Relaxed point defects in SLa2Pd2 (P-3m1)

Each is one defect in a periodic cell, named by the atoms that it adds and removes. Nearby atoms may have rearranged, and its site needn't be the most stable one. Unless it was free, the lattice is the bulk crystal's, which may come from another functional.

One S vacancy (La20Pd20S9, net moment 0.6 μB), relaxed in r2SCAN:
49
Lattice="10.4062 -3.6048 0 6.2437 3.6048 -8.5985 10.4062 10.8144 0" pbc="T T T"
S 10.404 3.592 -8.59
S 14.58 3.601 -8.584
S 18.727 3.601 -8.59
S 12.483 7.204 -8.595
La 8.384 2.367 -6.67
La 12.499 2.401 -6.694
La 16.651 2.474 -6.664
La 10.401 6.002 -6.711
La 14.565 6.016 -6.701
La 18.732 6.017 -6.715
La 12.488 9.607 -6.716
La 16.651 9.619 -6.716
La 20.814 9.615 -6.719
La 24.922 9.58 -6.694
Pd 10.386 1.191 -5.018
Pd 14.592 1.174 -5.04
Pd 8.312 4.787 -5.038
Pd 12.486 4.801 -5.017
Pd 16.661 4.793 -5.013
Pd 10.401 8.434 -5.046
Pd 14.559 8.437 -5.019
Pd 18.754 8.418 -5.046
Pd 22.903 8.419 -5.048
Pd 16.635 12.036 -5.041
Pd 10.421 -1.221 -3.558
Pd 4.153 2.395 -3.55
Pd 8.302 2.396 -3.552
Pd 12.497 2.377 -3.58
Pd 16.655 2.38 -3.553
Pd 10.395 6.021 -3.585
Pd 14.57 6.014 -3.581
Pd 18.745 6.027 -3.56
Pd 12.464 9.64 -3.558
Pd 16.67 9.623 -3.581
La 2.134 1.234 -1.904
La 6.242 1.2 -1.879
La 10.405 1.196 -1.882
La 14.568 1.207 -1.883
La 8.324 4.797 -1.884
La 12.491 4.799 -1.898
La 16.655 4.813 -1.888
La 10.405 8.34 -1.935
La 14.557 8.413 -1.905
La 18.672 8.448 -1.929
S 10.406 3.605 0
S 14.573 3.61 -0.004
S 8.329 7.214 -0.008
S 12.477 7.214 -0.014
S 16.652 7.222 -0.008
